Relaxed crystal structures

PaOBr3 (C2/m), relaxed in r2SCAN+rVV10:
{"group": "C2/m", "cell": {"a": 16.902, "b": 3.992, "c": 9.716, "beta": 118.7}, "sites": [["Pa", "4i", 0.2877, 0, 0.1856], ["O", "4i", 0.2296, 0, 0.915], ["Br", "4i", 0.8332, 0, 0.4351], ["Br", "4i", 0.4597, 0, 0.2509], ["Br", "4i", 0.1204, 0, 0.1439]]}

PaOF3 (C2/m), relaxed in r2SCAN+rVV10:
{"group": "C2/m", "cell": {"a": 11.802, "b": 3.816, "c": 7.563, "beta": 124.16}, "sites": [["Pa", "4i", 0.3059, 0, 0.2533], ["O", "4i", 0.1818, 0, 0.8856], ["F", "4i", 0.7955, 0, 0.4156], ["F", "4i", 0.524, 0, 0.3641], ["F", "4i", 0.1123, 0, 0.1739]]}

PaOBrF2 (C2/m), relaxed in r2SCAN+rVV10:
{"group": "C2/m", "cell": {"a": 11.561, "b": 4.024, "c": 10.069, "beta": 114.86}, "sites": [["Pa", "4i", 0.287, 0, 0.1717], ["O", "4i", 0.2251, 0, 0.9204], ["Br", "4i", 0.8242, 0, 0.4016], ["F", "4i", 0.4773, 0, 0.2306], ["F", "4i", 0.1005, 0, 0.1315]]}

PaOF3 (Immm), relaxed in r2SCAN+rVV10:
{"group": "Immm", "cell": {"a": 13.237, "b": 10.667, "c": 4.327}, "sites": [["Pa", "4g", 0, 0.1847, 0], ["Pa", "4e", 0.2492, 0, 0], ["O", "4e", 0.0923, 0, 0], ["O", "4h", 0, 0.1682, 0.5], ["F", "4f", 0.7348, 0.5, 0], ["F", "4g", 0, 0.3757, 0], ["F", "8n", 0.1763, 0.2013, 0], ["F", "8n", 0.3645, 0.1271, 0]]}
